Relaxed structures from a DFT study of these cases:
- bis(cyclopentadienyl)ruthenium adsorbed on a full inhibitor layer of acetic acid (bound by AcOH → C2H3O2* + ½ H2; 6.7 per nm²) on bare Cu(111)
- bis(cyclopentadienyl)ruthenium adsorbed on a full inhibitor layer of acetic acid (bound by AcOH → C2H3O2* + ½ H2; 6.7 per nm²), less one molecule per cell, on bare Cu(111)
- the reaction RuCp2 → C10H9Ru* + H* (by C-H scission; RuCp2 = bis(cyclopentadienyl)ruthenium) at a full inhibitor layer of acetic acid (bound by AcOH → C2H3O2* + ½ H2; 6.7 per nm²), less one molecule per cell, on bare Cu(111)

They can include metastable forms and reference structures, such as a clean host or a free molecule. Learned potentials proposed many of the starting structures, and made any amorphous part.

A slab (C18Cu108H27O18), relaxed in r2SCAN+rVV10 with the first 54 atoms held:
171
Lattice="13.0813 0 0 -6.5407 11.3288 0 0 0 25" pbc="T T F"
Cu 2.907 0 6
Cu 7.267 0 6
Cu 11.628 0 6
Cu 0.727 1.259 6
Cu 5.087 1.259 6
Cu 9.448 1.259 6
Cu -1.454 2.518 6
Cu 2.907 2.518 6
Cu 7.267 2.518 6
Cu 0.727 3.776 6
Cu 5.087 3.776 6
Cu 9.448 3.776 6
Cu -1.454 5.035 6
Cu 2.907 5.035 6
Cu 7.267 5.035 6
Cu -3.634 6.294 6
Cu 0.727 6.294 6
Cu 5.087 6.294 6
Cu -1.454 7.553 6
Cu 2.907 7.553 6
Cu 7.267 7.553 6
Cu -3.634 8.811 6
Cu 0.727 8.811 6
Cu 5.087 8.811 6
Cu -5.814 10.07 6
Cu -1.453 10.07 6
Cu 2.907 10.07 6
Cu 1.454 0 8.056
Cu 5.814 0 8.056
Cu 10.174 0 8.056
Cu -0.727 1.259 8.056
Cu 3.634 1.259 8.056
Cu 7.994 1.259 8.056
Cu 1.454 2.518 8.056
Cu 5.814 2.518 8.056
Cu 10.174 2.518 8.056
Cu -0.727 3.776 8.056
Cu 3.634 3.776 8.056
Cu 7.994 3.776 8.056
Cu -2.907 5.035 8.056
Cu 1.454 5.035 8.056
Cu 5.814 5.035 8.056
Cu -0.727 6.294 8.056
Cu 3.634 6.294 8.056
Cu 7.994 6.294 8.056
Cu -2.907 7.553 8.056
Cu 1.454 7.553 8.056
Cu 5.814 7.553 8.056
Cu -5.087 8.811 8.056
Cu -0.727 8.811 8.056
Cu 3.634 8.811 8.056
Cu -2.907 10.07 8.056
Cu 1.454 10.07 8.056
Cu 5.814 10.07 8.056
Cu 4.344 0.008 10.078
Cu 2.167 1.233 10.11
Cu 6.522 1.235 10.077
Cu 10.886 1.25 10.097
Cu -0.012 2.475 10.121
Cu 4.333 2.514 10.1
Cu 8.7 2.497 10.057
Cu 10.897 3.741 10.088
Cu 2.191 3.776 10.104
Cu 6.499 3.78 10.079
Cu 0.008 5.036 10.068
Cu 8.705 5.013 10.102
Cu -2.191 6.281 10.079
Cu 0.001 7.547 10.145
Cu 8.706 7.518 10.134
Cu -2.194 8.792 10.06
Cu 6.534 8.79 10.128
Cu -4.362 10.029 10.114
Cu 0.026 10.046 10.077
Cu 4.344 10.021 10.107
Cu 2.175 11.316 10.135
Cu 6.534 11.297 10.073
Cu 4.341 5.038 10.187
Cu 2.179 6.297 10.162
Cu 6.521 6.298 10.153
Cu 4.354 7.526 10.201
Cu 2.169 8.791 10.159
Cu 7.241 2.506 12.019
Cu -1.461 4.989 12.042
Cu -1.447 10.072 11.988
Cu 5.058 11.326 12.041
Cu 7.236 0.03 12.132
Cu 5.069 1.265 12.122
Cu 9.438 1.265 12.133
Cu 2.82 2.474 12.126
Cu 9.44 3.713 12.077
Cu 0.696 3.751 12.052
Cu 7.255 4.983 12.102
Cu 9.455 6.176 12.136
Cu -1.49 7.552 12.095
Cu -5.806 10.091 12.117
Cu -3.569 11.266 12.122
Cu 0.698 1.208 12.154
Cu -1.412 2.494 12.205
Cu 5.04 3.722 12.157
Cu 2.841 5.031 12.214
Cu 0.64 6.27 12.16
Cu 2.885 7.583 12.234
Cu 7.311 7.555 12.193
Cu -3.611 8.773 12.152
Cu 0.673 8.828 12.221
Cu 5.125 8.816 12.187
Cu 2.903 10.112 12.161
Cu 5.085 6.246 12.291
O 9.273 2.425 13.827
O 0.78 0.04 13.936
O -2.533 8.152 13.869
O 6.608 0.068 14.006
O 4.998 2.815 13.984
O 7.271 4.765 14.019
O 2.801 2.412 14.108
O -3.229 6.039 14.099
O 0.49 6.051 14.105
O 5.482 8.984 14.116
O 0.153 9.156 14.144
O 2.913 10.156 14.11
O -3.564 10.978 14.106
O 11.469 2.622 14.213
O 2.527 5.108 14.155
O 2.845 7.911 14.171
O 7.469 7.947 14.163
O 5.36 5.924 14.258
C 10.279 2.627 14.601
C 3.908 2.674 14.632
C -2.803 7.118 14.573
C -0.085 10.297 14.621
C -4.685 11.234 14.61
C 6.359 5.301 14.708
C 1.509 5.599 14.706
C 6.468 8.487 14.717
C 2.901 9.046 14.714
H -1.722 10.56 15.897
C 9.949 2.916 16.032
H 9.341 3.823 16.046
C -2.528 7.214 16.042
C -0.647 10.391 16.013
C 1.77 0.024 16.105
C 3.979 2.863 16.118
C 6.547 5.179 16.199
C 1.467 5.621 16.21
H -1.442 7.198 16.165
C 6.413 8.53 16.22
C 2.904 9.095 16.218
H 4.27 3.897 16.297
H 0.858 0.537 16.402
H 9.339 2.104 16.431
H 6.73 4.133 16.446
H -2.895 8.165 16.428
H 2.648 0.544 16.479
H 4.752 2.219 16.541
H 7.44 5.745 16.47
H 5.643 7.827 16.537
H 6.107 9.522 16.55
H -4.765 10.35 16.534
H -0.22 11.245 16.538
H 3.016 2.677 16.585
H 10.85 3.051 16.625
H 0.862 4.776 16.551
H 2.468 5.533 16.624
H -2.967 6.376 16.579
H 0.991 6.54 16.55
H 3.26 8.155 16.633
H 1.877 9.254 16.554
H -0.493 9.47 16.571
H 3.509 9.931 16.566
H 7.364 8.245 16.667
H 5.693 5.558 16.755

A slab (C28Cu108H37O18Ru), relaxed in r2SCAN+rVV10 with the first 54 atoms held:
192
Lattice="13.0813 0 0 -6.5407 11.3288 0 0 0 27.5" pbc="T T F"
Cu 2.907 0 6
Cu 7.267 0 6
Cu 11.628 0 6
Cu 0.727 1.259 6
Cu 5.087 1.259 6
Cu 9.448 1.259 6
Cu -1.454 2.518 6
Cu 2.907 2.518 6
Cu 7.267 2.518 6
Cu 0.727 3.776 6
Cu 5.087 3.776 6
Cu 9.448 3.776 6
Cu -1.454 5.035 6
Cu 2.907 5.035 6
Cu 7.267 5.035 6
Cu -3.634 6.294 6
Cu 0.727 6.294 6
Cu 5.087 6.294 6
Cu -1.454 7.553 6
Cu 2.907 7.553 6
Cu 7.267 7.553 6
Cu -3.634 8.811 6
Cu 0.727 8.811 6
Cu 5.087 8.811 6
Cu -5.814 10.07 6
Cu -1.453 10.07 6
Cu 2.907 10.07 6
Cu 1.454 0 8.055
Cu 5.814 0 8.055
Cu 10.174 0 8.055
Cu -0.727 1.259 8.055
Cu 3.634 1.259 8.055
Cu 7.994 1.259 8.055
Cu 1.454 2.518 8.055
Cu 5.814 2.518 8.055
Cu 10.174 2.518 8.055
Cu -0.727 3.776 8.055
Cu 3.634 3.776 8.055
Cu 7.994 3.776 8.055
Cu -2.907 5.035 8.055
Cu 1.454 5.035 8.055
Cu 5.814 5.035 8.055
Cu -0.727 6.294 8.055
Cu 3.634 6.294 8.055
Cu 7.994 6.294 8.055
Cu -2.907 7.553 8.055
Cu 1.454 7.553 8.055
Cu 5.814 7.553 8.055
Cu -5.087 8.811 8.055
Cu -0.727 8.811 8.055
Cu 3.634 8.811 8.055
Cu -2.907 10.07 8.055
Cu 1.454 10.07 8.055
Cu 5.814 10.07 8.055
Cu -0.023 4.996 10.048
Cu 0.003 10.041 10.046
Cu 6.518 1.236 10.066
Cu 2.162 1.252 10.102
Cu -0.042 2.486 10.101
Cu 8.731 2.515 10.073
Cu 2.186 3.763 10.098
Cu 6.514 3.778 10.064
Cu 4.349 5.025 10.143
Cu 8.731 5.025 10.114
Cu -2.184 6.279 10.14
Cu 2.204 6.271 10.111
Cu 6.523 6.313 10.116
Cu -0.019 7.522 10.079
Cu 8.702 7.525 10.147
Cu -2.198 8.775 10.114
Cu 2.195 8.788 10.082
Cu -4.373 10.026 10.13
Cu 4.362 10.065 10.138
Cu -2.19 11.323 10.079
Cu 2.174 11.314 10.094
Cu 6.532 11.292 10.124
Cu 10.879 1.25 10.153
Cu 4.351 2.508 10.155
Cu 10.89 3.736 10.192
Cu 4.363 7.552 10.15
Cu 6.545 8.813 10.159
Cu 7.243 2.52 11.983
Cu 0.71 3.703 12.038
Cu 0.725 6.211 12.008
Cu 0.739 8.748 12.03
Cu -1.455 10.025 12.03
Cu -3.619 11.323 12.048
Cu 9.39 1.241 12.134
Cu 0.666 1.265 12.119
Cu 7.26 5.037 12.052
Cu 2.887 10.062 12.116
Cu 0.699 11.281 12.059
Cu 11.601 0.05 12.198
Cu 5.105 1.277 12.162
Cu 2.868 2.481 12.165
Cu 5.112 3.767 12.175
Cu 9.408 3.757 12.239
Cu -1.442 4.984 12.177
Cu 2.876 4.982 12.192
Cu 5.066 6.285 12.168
Cu 9.455 6.256 12.184
Cu -1.4 7.523 12.209
Cu 2.87 7.519 12.161
Cu 7.257 7.553 12.205
Cu -3.597 8.763 12.174
Cu 5.083 8.858 12.17
Cu -5.802 10.124 12.243
Cu 11.576 2.454 12.505
H -2.227 3.858 13.094
O -0.32 10.332 13.663
O -0.095 5.377 13.78
O 8.398 1.359 13.876
O -3.426 11.178 13.934
O 8.381 3.589 14.044
O 2.528 9.954 14.032
O 5.44 1.035 14.136
O 2.853 2.547 14.119
O 5.501 3.905 14.113
O 5.097 6.102 14.112
O -3.484 6.283 14.148
O 2.613 7.718 14.1
O -3.298 8.515 14.1
O 5.228 8.94 14.104
O 2.663 4.777 14.156
O -0.668 7.494 14.186
O 7.136 7.764 14.159
O -5.545 10.538 14.202
C 11.836 1.613 14.285
C 8.163 2.439 14.514
C -0.129 6.418 14.533
C -0.734 11.231 14.49
C 2.584 8.854 14.644
C -4.409 10.848 14.645
H 0.682 2.643 14.717
C 2.779 3.656 14.714
C 5.411 5.03 14.682
C -3.423 7.415 14.703
C 6.175 8.363 14.707
H 10.149 0.252 14.87
C -0.073 1.955 15.05
C 11.098 0.7 15.119
H 6.451 2.126 15.646
H 1.618 6.514 15.64
C 7.509 2.283 15.849
C 0.571 6.296 15.849
C -0.699 10.817 15.926
H 9.077 4.352 16.031
H -1.66 5.446 16.026
H -1.104 9.806 16
C 5.734 5.113 16.15
C 2.565 8.926 16.148
C -4.124 10.858 16.121
C 2.793 3.603 16.222
H 0.511 5.273 16.202
H 6.784 5.407 16.231
C -3.461 7.477 16.205
C 6.15 8.441 16.206
H 0.346 10.777 16.234
C 11.829 0.442 16.317
C -0.06 1.224 16.28
Ru 11.373 2.545 16.345
H -3.259 10.225 16.294
H 2.693 0.547 16.4
H 7.922 1.414 16.355
H 3.537 2.876 16.548
H 7.612 3.168 16.459
H -4.078 8.314 16.515
H 1.527 8.99 16.479
H 6.376 9.471 16.477
H 3.09 9.82 16.481
H 5.3 0.184 16.561
H 1.814 3.262 16.567
H 5.597 4.158 16.646
H 5.132 5.884 16.625
H 9.249 6.553 16.635
H 0.174 6.997 16.582
H -2.447 7.65 16.575
H 3.003 8.033 16.588
H 5.149 8.219 16.571
C 9.843 4.094 16.742
H 2.994 4.581 16.652
C -1.95 4.687 16.725
H 6.873 7.769 16.658
H -4.964 10.522 16.719
H 0.686 1.276 17.057
H 4.98 11.124 17.126
C 9.816 3.121 17.785
C -1.166 4.098 17.759
H -0.146 4.339 18.02
H 8.987 2.498 18.074
C 11.101 3.119 18.41
H 11.403 2.491 19.235

A slab (C28Cu108H37O18Ru), relaxed in r2SCAN+rVV10 with the first 54 atoms held:
192
Lattice="13.0813 0 0 -6.5407 11.3288 0 0 0 27.5" pbc="T T F"
Cu 2.907 0 6
Cu 7.267 0 6
Cu 11.628 0 6
Cu 0.727 1.259 6
Cu 5.087 1.259 6
Cu 9.448 1.259 6
Cu -1.454 2.518 6
Cu 2.907 2.518 6
Cu 7.267 2.518 6
Cu 0.727 3.776 6
Cu 5.087 3.776 6
Cu 9.448 3.776 6
Cu -1.454 5.035 6
Cu 2.907 5.035 6
Cu 7.267 5.035 6
Cu -3.634 6.294 6
Cu 0.727 6.294 6
Cu 5.087 6.294 6
Cu -1.454 7.553 6
Cu 2.907 7.553 6
Cu 7.267 7.553 6
Cu -3.634 8.811 6
Cu 0.727 8.811 6
Cu 5.087 8.811 6
Cu -5.814 10.07 6
Cu -1.453 10.07 6
Cu 2.907 10.07 6
Cu 1.454 0 8.055
Cu 5.814 0 8.055
Cu 10.174 0 8.055
Cu -0.727 1.259 8.055
Cu 3.634 1.259 8.055
Cu 7.994 1.259 8.055
Cu 1.454 2.518 8.055
Cu 5.814 2.518 8.055
Cu 10.174 2.518 8.055
Cu -0.727 3.776 8.055
Cu 3.634 3.776 8.055
Cu 7.994 3.776 8.055
Cu -2.907 5.035 8.055
Cu 1.454 5.035 8.055
Cu 5.814 5.035 8.055
Cu -0.727 6.294 8.055
Cu 3.634 6.294 8.055
Cu 7.994 6.294 8.055
Cu -2.907 7.553 8.055
Cu 1.454 7.553 8.055
Cu 5.814 7.553 8.055
Cu -5.087 8.811 8.055
Cu -0.727 8.811 8.055
Cu 3.634 8.811 8.055
Cu -2.907 10.07 8.055
Cu 1.454 10.07 8.055
Cu 5.814 10.07 8.055
Cu 2.18 1.229 10.125
Cu 10.891 1.241 10.052
Cu 6.52 1.268 10.105
Cu 0.013 2.473 10.088
Cu 8.696 2.516 10.068
Cu 2.192 3.762 10.098
Cu 6.512 3.77 10.117
Cu 10.885 3.776 10.107
Cu -0.006 5.019 10.081
Cu 8.704 5.026 10.091
Cu -2.189 6.27 10.125
Cu 2.185 6.277 10.14
Cu -0.015 7.535 10.068
Cu 8.698 7.544 10.141
Cu -2.186 8.786 10.148
Cu 2.197 8.786 10.09
Cu 6.533 8.796 10.125
Cu -4.357 10.026 10.133
Cu 4.34 10.039 10.099
Cu -0.018 10.055 10.057
Cu -2.189 11.313 10.121
Cu 2.167 11.3 10.072
Cu 6.538 11.297 10.079
Cu 4.345 2.503 10.165
Cu 4.345 5.021 10.158
Cu 6.529 6.3 10.157
Cu 4.35 7.525 10.158
Cu 9.454 1.243 12.042
Cu 0.735 8.807 12.015
Cu 11.562 0.012 12.066
Cu 7.266 2.454 12.14
Cu 11.606 2.454 12.074
Cu 0.685 3.719 12.053
Cu 9.494 3.735 12.116
Cu 7.262 5.043 12.115
Cu 9.434 6.25 12.104
Cu 0.7 6.288 12.085
Cu 5.045 8.852 12.125
Cu -1.382 10.032 12.134
Cu 7.246 10.087 12.125
Cu -3.605 11.277 12.129
Cu 0.73 11.324 12.056
Cu 0.657 1.229 12.162
Cu 5.1 1.243 12.178
Cu 2.85 2.481 12.163
Cu 5.073 3.762 12.191
Cu -1.443 4.927 12.175
Cu 2.828 5.014 12.194
Cu 5.061 6.284 12.206
Cu -1.427 7.499 12.159
Cu 2.867 7.561 12.205
Cu 7.247 7.6 12.24
Cu -3.578 8.771 12.22
Cu 2.855 10.109 12.162
O 8.183 3.496 13.599
O 0.571 0.083 13.903
O -0.342 6.981 13.86
O 9.328 6.276 14.021
O 5.103 9.082 14.047
O -0.832 10.179 14.023
O 5.223 1.038 14.12
O 2.471 2.594 14.087
O 5.305 3.887 14.139
O 2.452 4.837 14.141
O -0.966 4.851 14.138
O 2.506 7.82 14.129
O -3.156 8.431 14.141
O 2.387 10.065 14.082
O -3.764 11.118 14.076
O 5.199 6.124 14.158
O 7.133 8.15 14.185
C -0.525 5.935 14.583
C -1.119 11.244 14.649
C -4.889 11.286 14.588
C 2.46 3.701 14.693
C 5.374 5.007 14.715
C -3.446 7.32 14.66
C 6.078 8.615 14.696
C 2.373 8.945 14.677
H 8.123 1.109 14.844
C 8.591 3.185 14.845
C 7.882 2.003 15.434
H 6.804 2.147 15.358
O 9.459 3.801 15.416
C -0.132 6.051 16.022
H 0.956 6.139 16.044
C -1.194 11.143 16.147
C -4.984 11.309 16.081
H -1.461 2.959 16.169
C 2.457 3.63 16.195
C 5.749 5.02 16.174
H 6.78 5.38 16.244
C -3.436 7.19 16.159
C 5.924 8.646 16.19
C 2.118 8.969 16.159
H 10.403 0.579 16.283
H 1.035 8.937 16.301
H 0.576 0.304 16.418
H -3.071 6.202 16.439
H -0.545 6.966 16.444
H 5.06 8.03 16.442
H -4.776 10.301 16.449
H -1.835 10.299 16.405
H 2.332 0.638 16.471
H 8.212 1.851 16.459
H 3.281 2.988 16.509
H 1.529 3.16 16.525
H 8.61 7.265 16.499
H 5.707 9.666 16.507
H -0.195 10.947 16.543
H 4.96 0.734 16.578
H 5.69 4.025 16.608
H 2.558 4.615 16.643
H -0.458 5.182 16.592
H -2.855 7.985 16.622
H 2.551 8.094 16.641
H 2.498 9.887 16.605
H 5.117 5.716 16.723
H 6.804 8.272 16.706
C 11.081 0.97 17.028
C 11.751 2.229 16.956
H 8.525 4 17.699
C -0.503 2.349 18.117
C 11.492 0.314 18.232
H 0.122 3.192 18.37
C 8.809 3.545 18.635
H 4.623 10.672 18.572
H 7.627 1.64 18.674
Ru 10.511 2.188 18.759
C -0.658 1.165 18.904
C 8.36 2.284 19.135
H -2.793 5.006 19.463
C 9.763 4.068 19.56
H -0.162 0.952 19.839
C 9.041 2.025 20.364
C 9.908 3.129 20.628
H 8.918 1.153 20.987
H 10.559 3.235 21.483
